Relaxed crystal structures

Sr7Bi16HgO48 (P-31m), relaxed in HSE06:
{"group": "P-31m", "cell": {"a": 11.082, "c": 10.662}, "sites": [["Sr", "1a", 0, 0, 0], ["Sr", "3f", 0.5, 0, 0], ["Sr", "3g", 0.5, 0, 0.5], ["Bi", "4h", "1/3", "2/3", 0.2501], ["Bi", "12l", 0.1658, 0.3325, 0.2536], ["Hg", "1b", 0, 0, 0.5], ["O", "6k", 0.1813, 0, 0.638], ["O", "6k", 0.1858, 0, 0.1447], ["O", "6k", 0.3139, 0, 0.8532], ["O", "6k", 0.3168, 0, 0.3589], ["O", "12l", 0.1854, 0.499, 0.1439], ["O", "12l", 0.1861, 0.5001, 0.6409]]}

Sr7Bi16HgO48 (P-31m), relaxed in PBEsol:
{"group": "P-31m", "cell": {"a": 11.148, "c": 10.549}, "sites": [["Sr", "1a", 0, 0, 0], ["Sr", "3f", 0.5, 0, 0], ["Sr", "3g", 0.5, 0, 0.5], ["Bi", "4h", "1/3", "2/3", 0.2499], ["Bi", "12l", 0.1657, 0.3324, 0.2538], ["Hg", "1b", 0, 0, 0.5], ["O", "6k", 0.1808, 0, 0.6337], ["O", "6k", 0.185, 0, 0.1414], ["O", "6k", 0.3147, 0, 0.8564], ["O", "6k", 0.3179, 0, 0.3622], ["O", "12l", 0.1847, 0.4988, 0.1405], ["O", "12l", 0.1856, 0.5003, 0.6375]]}

Sr7Bi16TiO48 (C2/m), relaxed in HSE06:
{"group": "C2/m", "cell": {"a": 11.18, "b": 19.292, "c": 10.277, "beta": 90.01}, "sites": [["Sr", "2a", 0, 0, 0], ["Sr", "2b", 0, 0.5, 0], ["Sr", "2c", 0, 0, 0.5], ["Sr", "4e", 0.25, 0.25, 0], ["Sr", "4f", 0.25, 0.25, 0.5], ["Bi", "8j", 0.0005, 0.1678, 0.7483], ["Bi", "8j", 0.0033, 0.3359, 0.2639], ["Bi", "8j", 0.2479, 0.4166, 0.2629], ["Bi", "8j", 0.2498, 0.418, 0.7377], ["Ti", "2d", 0, 0.5, 0.5], ["O", "4i", 0.1844, 0, 0.3717], ["O", "4i", 0.1883, 0, 0.8435], ["O", "4i", 0.3111, 0, 0.1457], ["O", "4i", 0.3402, 0, 0.6236], ["O", "8j", 0.063, 0.2522, 0.6329], ["O", "8j", 0.0658, 0.2529, 0.1476], ["O", "8j", 0.0723, 0.4241, 0.6188], ["O", "8j", 0.0939, 0.093, 0.146], ["O", "8j", 0.0947, 0.0937, 0.6334], ["O", "8j", 0.0949, 0.4071, 0.1474], ["O", "8j", 0.1518, 0.3446, 0.8432], ["O", "8j", 0.1551, 0.1574, 0.3664], ["O", "8j", 0.1588, 0.3426, 0.3719], ["O", "8j", 0.1606, 0.1574, 0.8525]]}

Sr7Bi16TiO48 (P-31m), relaxed in PBEsol:
{"group": "P-31m", "cell": {"a": 11.224, "c": 10.171}, "sites": [["Sr", "1a", 0, 0, 0], ["Sr", "3f", 0.5, 0, 0], ["Sr", "3g", 0.5, 0, 0.5], ["Bi", "4h", "1/3", "2/3", 0.2513], ["Bi", "12l", 0.163, 0.3303, 0.2628], ["Ti", "1b", 0, 0, 0.5], ["O", "6k", 0.1514, 0, 0.6191], ["O", "6k", 0.1873, 0, 0.1425], ["O", "6k", 0.3107, 0, 0.8471], ["O", "6k", 0.3154, 0, 0.376], ["O", "12l", 0.182, 0.496, 0.1436], ["O", "12l", 0.1862, 0.4988, 0.6299]]}

Sr7Bi16CuO48 (C2/m), relaxed in HSE06:
{"group": "C2/m", "cell": {"a": 11.108, "b": 19.115, "c": 10.547, "beta": 91.25}, "sites": [["Sr", "2a", 0, 0, 0], ["Sr", "2b", 0, 0.5, 0], ["Sr", "2c", 0, 0, 0.5], ["Sr", "4e", 0.25, 0.25, 0], ["Sr", "4f", 0.25, 0.25, 0.5], ["Bi", "8j", 0.0056, 0.1684, 0.2504], ["Bi", "8j", 0.0066, 0.3369, 0.2612], ["Bi", "8j", 0.2435, 0.083, 0.7485], ["Bi", "8j", 0.245, 0.4179, 0.7393], ["Cu", "2d", 0, 0.5, 0.5], ["O", "4i", 0.1809, 0, 0.8584], ["O", "4i", 0.1852, 0, 0.3644], ["O", "4i", 0.3049, 0, 0.6389], ["O", "4i", 0.3152, 0, 0.1481], ["O", "8j", 0.0567, 0.2517, 0.6365], ["O", "8j", 0.0682, 0.253, 0.1473], ["O", "8j", 0.0784, 0.4174, 0.6293], ["O", "8j", 0.0847, 0.0944, 0.6413], ["O", "8j", 0.0963, 0.4074, 0.1446], ["O", "8j", 0.0983, 0.0939, 0.1456], ["O", "8j", 0.1528, 0.3443, 0.845], ["O", "8j", 0.1545, 0.1581, 0.8572], ["O", "8j", 0.1635, 0.1568, 0.3636], ["O", "8j", 0.1672, 0.3435, 0.3624]]}

Sr7YBi16O48 (P-31m), relaxed in HSE06:
{"group": "P-31m", "cell": {"a": 11.118, "c": 10.57}, "sites": [["Sr", "1a", 0, 0, 0], ["Sr", "3f", 0.5, 0, 0], ["Sr", "3g", 0.5, 0, 0.5], ["Y", "1b", 0, 0, 0.5], ["Bi", "4h", "1/3", "2/3", 0.2514], ["Bi", "12l", 0.1651, 0.3322, 0.255], ["O", "6k", 0.1717, 0, 0.6362], ["O", "6k", 0.1871, 0, 0.144], ["O", "6k", 0.3134, 0, 0.3639], ["O", "6k", 0.3131, 0, 0.8503], ["O", "12l", 0.1843, 0.499, 0.1453], ["O", "12l", 0.1859, 0.4988, 0.6387]]}

Sr7LaBi16O48 (P-31m), relaxed in HSE06:
{"group": "P-31m", "cell": {"a": 11.125, "c": 10.692}, "sites": [["Sr", "1a", 0, 0, 0], ["Sr", "3f", 0.5, 0, 0], ["Sr", "3g", 0.5, 0, 0.5], ["La", "1b", 0, 0, 0.5], ["Bi", "4h", "1/3", "2/3", 0.2507], ["Bi", "12l", 0.166, 0.3335, 0.2511], ["O", "6k", 0.1786, 0, 0.6411], ["O", "6k", 0.1864, 0, 0.1432], ["O", "6k", 0.3122, 0, 0.3605], ["O", "6k", 0.3136, 0, 0.8539], ["O", "12l", 0.1847, 0.5, 0.1441], ["O", "12l", 0.1856, 0.4991, 0.6416]]}

Sr7CaBi16O48 (P-31m), relaxed in HSE06:
{"group": "P-31m", "cell": {"a": 11.075, "c": 10.694}, "sites": [["Sr", "1a", 0, 0, 0], ["Sr", "3f", 0.5, 0, 0], ["Sr", "3g", 0.5, 0, 0.5], ["Ca", "1b", 0, 0, 0.5], ["Bi", "4h", "1/3", "2/3", 0.2505], ["Bi", "12l", 0.1661, 0.3325, 0.2525], ["O", "6k", 0.1807, 0, 0.6403], ["O", "6k", 0.1861, 0, 0.1438], ["O", "6k", 0.3143, 0, 0.8542], ["O", "6k", 0.3152, 0, 0.359], ["O", "12l", 0.1853, 0.4994, 0.1442], ["O", "12l", 0.1858, 0.4998, 0.6413]]}

BaSr7Bi16O48 (P-31m), relaxed in HSE06:
{"group": "P-31m", "cell": {"a": 11.094, "c": 10.882}, "sites": [["Ba", "1a", 0, 0, 0], ["Sr", "1b", 0, 0, 0.5], ["Sr", "3f", 0.5, 0, 0], ["Sr", "3g", 0.5, 0, 0.5], ["Bi", "4h", "1/3", "2/3", 0.2506], ["Bi", "12l", 0.167, 0.3343, 0.253], ["O", "6k", 0.1849, 0, 0.6429], ["O", "6k", 0.1914, 0, 0.1469], ["O", "6k", 0.3144, 0, 0.3595], ["O", "6k", 0.3136, 0, 0.8537], ["O", "12l", 0.1854, 0.5003, 0.1458], ["O", "12l", 0.1859, 0.5007, 0.6425]]}
